Monoclinic In6Te2S from first principles

In6Te2S was derived from Sc6Te2S (C2/m; itself a constructed crystal) by replacing Sc by In.

PBEsol: plane-wave DFT (VASP), gave the structure
PET-OMat-S: machine-learned potential, relaxed for itself

Computing times, on virtual CPUs of a shared Intel Xeon server
Method | k-points | One run
PBEsol (VASP) | 10×10×4 | not given
mBEEF (VASP) | 10×10×4 | not given
r2SCAN (GPAW) | 10×10×4 | 13 min on 8 CPUs
PET-OMat-S | n/a | under 1 s on 1 CPU
One run is the wall time to compute the 9-atom cell from scratch, at fixed geometry with those k-points, plus any analysis of its bands, orbitals and charges, which differs between methods.

An atom moved by 1.3 Å as the cell relaxed, so its bonds may not be those that it was built with. The formation energy's elemental references include the S8 molecule. The density of states is a broadened average over interpolated bands, and can be 20% or more from the value at the Fermi level itself.

Property | Method and value
Formation energy (eV/atom) | PBEsol gives −0.201, PET-OMat-S gives −0.242
Volume per atom (Å³) | PBEsol gives 28.20, PET-OMat-S gives 31.82
Bulk modulus (GPa) | PET-OMat-S gives 18
Density of states at E_F (states/eV per atom) | PBEsol gives 0.32

It has no band gap in PBEsol, and the states at the Fermi level are mainly In p and In s.

At 0 K, PET-OMat-S finds no imaginary vibration in a supercell of 36 atoms.

The crystal is monoclinic (C2/m). Its primitive cell in POSCAR format:
In6Te2S
1.0
6.6038 -2.1105 -0.1723
6.6038 2.1105 -0.1723
-0.4669 0 9.1157
S In Te
1 6 2
Direct
0 0 0
0.0056 0.0056 0.3115
0.9944 0.9944 0.6885
0.3502 0.3502 0.0098
0.6498 0.6498 0.9902
0.3417 0.3417 0.3445
0.6583 0.6583 0.6555
0.3259 0.3259 0.6751
0.6741 0.6741 0.3249